Relaxed structures: Fd-3m Lu2Ti2O7(110) on Fm-3m RbI(110)

1 cell of Lu2Ti2O7(110) on 2 of RbI(110), with [1-10] along [001]; the film is strained by +4.1% and +4.1% in the plane and −2.5% along its normal. The learned potential PET-MAD placed the film on the substrate, for up to three pairs of terminations. DFT then relaxed up to 6 Å on each side of the interface, with the rest of the substrate held and the rest of the film rigid, and the same atoms of each slab alone.

The interface (14 I, 24 Lu, 84 O, 14 Rb and 24 Ti atoms), relaxed in r2SCAN+rVV10:
160
Lattice="0 7.3152 0 -10.3452 0 0 0 0 51.84" pbc="T T F"
I -5.172 3.662 6.73
I 0.001 3.662 6.73
Rb -10.344 0 6.805
Rb -5.171 0 6.805
I -7.76 0.004 9.245
I -2.588 0.004 9.245
Rb -7.756 3.661 9.255
Rb -2.583 3.661 9.255
Rb -5.173 0 11.876
Rb 0 0 11.876
I -5.173 3.658 11.876
I 0 3.658 11.876
I -7.759 0 14.463
I -2.586 0 14.463
Rb -7.759 3.658 14.463
Rb -2.586 3.658 14.463
Rb -5.173 0 17.049
Rb 0 0 17.049
I -5.173 3.658 17.049
I 0 3.658 17.049
Rb -7.754 3.679 19.541
I -7.693 0.019 19.551
Rb -2.749 3.639 19.665
I -2.358 7.306 20.022
I -0.065 3.709 21.956
I -5.409 3.647 22.151
Rb -5.223 7.254 22.276
Rb -9.725 0.112 22.446
O -3.577 1.379 24.039
O -3.261 5.783 24.177
Ti -2.361 0.142 24.394
Lu -1.815 4.142 24.396
O -0.886 1.504 24.646
O -0.702 5.997 24.561
O -9.132 0.193 25.893
O -5.952 3.717 25.857
O -0.172 3.803 25.856
O -5.716 0.038 26.015
Ti -10.097 1.915 26.04
Lu -4.542 1.87 26.01
O -3.145 3.702 26.03
Ti -9.918 5.733 26.036
O -2.891 0.131 26.096
Lu -4.541 5.529 26.087
O -8.269 5.292 26.935
O -8.445 2.304 27.163
Lu -7.407 0.229 27.268
Ti -7.044 3.782 27.322
O -0.655 5.986 27.446
O -0.757 1.712 27.54
Ti -2.173 0.038 27.827
O -5.917 2.167 27.911
Lu -2.137 3.486 27.853
O -3.314 1.594 28.029
O -5.812 5.113 28.002
O -3.322 5.913 27.999
O -8.505 0.18 29.301
Lu -9.476 2.212 29.343
O -7.946 3.754 29.295
Ti -4.795 1.792 29.391
O -3.684 3.774 29.422
O -0.652 3.847 29.431
O -1.24 7.303 29.406
O -5.424 0.066 29.496
Ti -4.646 5.474 29.451
Lu -9.932 5.775 29.492
O -3.349 1.629 30.815
O -5.914 2.342 30.769
O -3.37 5.921 30.814
O -5.94 5.315 30.864
Ti -2.043 0.277 31.094
Ti -7.276 3.83 31.102
Lu -2.119 4.016 31.058
Lu -7.188 7.219 31.062
O -8.501 5.319 31.322
O -0.704 1.561 31.377
O -8.582 2.414 31.43
O -0.766 5.927 31.368
O -2.824 0.006 32.791
O -8.948 0.136 32.791
O -5.898 0.174 32.803
Ti -9.828 2.085 32.838
Lu -4.786 2.098 32.769
O -6.427 3.732 32.803
O -3.399 3.838 32.818
O -0.374 3.767 32.817
Ti -9.837 5.755 32.801
Lu -4.54 5.729 32.858
O -8.542 2.264 34.239
O -8.521 5.286 34.24
O -0.742 6 34.194
O -0.767 1.657 34.289
Ti -2.103 0.172 34.527
Lu -7.292 0.358 34.483
Lu -2.015 3.562 34.487
Ti -7.216 3.935 34.519
O -3.328 1.661 34.747
O -5.938 2.269 34.793
O -5.877 5.219 34.802
O -3.41 6.072 34.855
O -5.546 0.11 36.242
O -1.255 0.074 36.228
O -8.572 0.18 36.243
Ti -4.664 2.097 36.226
O -7.996 3.664 36.216
O -3.776 3.794 36.215
O -0.725 3.832 36.228
Lu -9.959 5.755 36.194
Lu -9.712 2.072 36.283
Ti -4.655 5.743 36.263
O -5.914 2.342 37.619
O -3.349 1.629 37.665
O -5.94 5.315 37.714
O -3.37 5.921 37.663
Ti -2.043 0.277 37.944
Lu -2.119 4.016 37.908
Lu -7.188 7.219 37.912
Ti -7.276 3.83 37.952
O -0.704 1.561 38.227
O -8.501 5.319 38.172
O -0.766 5.927 38.218
O -8.582 2.414 38.28
Lu -4.698 2.058 39.504
O -8.876 0.138 39.57
O -5.819 0.16 39.609
O -0.259 3.841 39.6
Ti -9.859 5.757 39.619
O -2.819 0.16 39.747
Ti -9.914 2.157 39.666
O -6.418 3.604 39.66
O -3.332 3.808 39.763
Lu -4.29 5.854 39.808
O -8.434 5.289 41
Lu -7.373 0.38 41.12
O -0.767 1.687 41.128
O -8.508 2.309 41.051
O -0.583 6.135 41.055
Ti -7.277 3.884 41.242
O -5.911 2.148 41.635
O -5.833 5.257 41.594
Ti -1.86 0.171 41.779
Lu -2.219 3.575 41.779
O -3.168 5.906 41.926
O -3.152 1.539 42.179
O -8.273 0.164 43.01
O -8.005 3.766 43.006
O -0.527 3.84 43.018
Ti -4.761 5.446 43.045
Lu -9.697 5.641 43.017
Lu -9.689 2.041 43.087
Ti -4.878 1.965 43.117
O -3.984 3.71 43.168
O -5.163 0.053 43.332
O -0.781 0.126 43.264
O -6.054 2.209 44.531
O -5.888 5.21 44.514
Lu -6.954 7.181 44.589
Ti -7.527 3.767 44.732
O -8.413 5.447 44.947
O -8.673 2.426 45.056

The strained slab of Fd-3m Lu2Ti2O7(110) alone (24 Lu, 84 O and 24 Ti atoms), relaxed in r2SCAN+rVV10:
132
Lattice="0 7.3152 0 -10.3452 0 0 0 0 34.56" pbc="T T F"
O -3.561 1.379 6.777
O -3.222 5.706 6.956
Ti -2.379 0.107 7.097
Lu -1.775 4.029 7.289
O -0.672 5.926 7.288
O -0.938 1.69 7.379
O -5.925 3.701 8.584
O -9.157 0.216 8.676
O -0.111 3.81 8.652
O -2.837 0.127 8.821
Lu -4.522 1.819 8.786
Ti -10.095 1.906 8.792
O -3.12 3.679 8.833
Lu -4.528 5.518 8.845
Ti -9.898 5.753 8.763
O -5.68 0.019 8.851
O -8.223 5.307 9.65
O -8.426 2.31 9.922
Lu -7.407 0.228 10.036
Ti -7.031 3.78 10.056
O -0.631 5.996 10.193
O -0.746 1.703 10.303
Ti -2.147 0.003 10.573
O -5.9 2.176 10.673
Lu -2.149 3.435 10.666
O -3.313 1.557 10.791
O -5.791 5.072 10.765
O -3.317 5.904 10.752
O -8.501 0.175 12.061
Lu -9.459 2.216 12.095
O -7.946 3.763 12.053
Ti -4.793 1.79 12.155
O -3.686 3.759 12.195
O -0.649 3.841 12.198
Ti -4.651 5.482 12.216
O -1.247 7.286 12.167
O -5.43 0.055 12.254
Lu -9.933 5.772 12.257
O -5.914 2.334 13.534
O -3.349 1.621 13.58
O -5.94 5.307 13.63
O -3.37 5.913 13.579
Lu -2.119 4.008 13.823
Lu -7.188 7.211 13.827
Ti -2.043 0.269 13.859
Ti -7.276 3.822 13.867
O -0.704 1.553 14.142
O -8.501 5.311 14.087
O -0.766 5.919 14.133
O -8.582 2.406 14.195
Lu -4.786 2.09 15.534
O -8.948 0.128 15.556
O -5.898 0.166 15.568
Ti -9.828 2.077 15.603
O -6.427 3.724 15.568
O -3.399 3.83 15.583
O -0.374 3.759 15.582
Ti -9.837 5.747 15.566
Lu -4.54 5.721 15.623
O -2.824 7.313 15.556
O -8.542 2.256 17.004
O -8.521 5.278 17.005
O -0.742 5.992 16.959
O -0.767 1.649 17.054
Lu -7.292 0.35 17.248
Ti -2.103 0.164 17.292
Lu -2.015 3.554 17.252
Ti -7.216 3.927 17.284
O -3.328 1.653 17.512
O -5.938 2.261 17.558
O -5.877 5.211 17.567
O -3.41 6.063 17.62
O -5.546 0.102 19.007
O -1.255 0.066 18.993
O -8.572 0.172 19.008
Lu -9.712 2.063 19.049
Ti -4.664 2.089 18.991
O -7.996 3.656 18.981
O -3.776 3.786 18.981
O -0.725 3.823 18.993
Lu -9.959 5.747 18.959
Ti -4.655 5.735 19.028
O -3.349 1.621 20.43
O -5.914 2.334 20.384
O -3.37 5.913 20.429
O -5.94 5.307 20.479
Ti -2.043 0.269 20.709
Ti -7.276 3.822 20.717
Lu -2.119 4.008 20.673
Lu -7.188 7.211 20.677
O -8.501 5.311 20.937
O -0.704 1.553 20.992
O -8.582 2.406 21.045
O -0.766 5.919 20.983
O -8.876 0.13 22.335
Lu -4.698 2.05 22.269
O -5.819 0.152 22.374
Ti -9.914 2.149 22.431
O -6.418 3.596 22.425
O -0.259 3.833 22.365
Ti -9.859 5.749 22.385
O -2.819 0.152 22.512
O -3.332 3.8 22.528
Lu -4.29 5.846 22.574
O -8.508 2.301 23.816
O -8.434 5.281 23.766
O -0.583 6.126 23.82
Lu -7.373 0.372 23.885
O -0.767 1.678 23.893
Ti -7.277 3.876 24.008
O -5.911 2.14 24.4
O -5.833 5.249 24.359
Ti -1.86 0.163 24.544
Lu -2.219 3.567 24.544
O -3.168 5.898 24.692
O -3.152 1.531 24.944
O -8.273 0.156 25.775
O -8.005 3.758 25.771
O -0.527 3.832 25.783
Ti -4.761 5.438 25.81
Lu -9.697 5.633 25.782
Lu -9.689 2.033 25.852
Ti -4.878 1.957 25.882
O -3.984 3.702 25.933
O -0.781 0.118 26.03
O -5.163 0.045 26.097
O -6.054 2.201 27.296
O -5.888 5.202 27.28
Lu -6.954 7.173 27.354
Ti -7.527 3.759 27.497
O -8.413 5.439 27.713
O -8.673 2.418 27.822
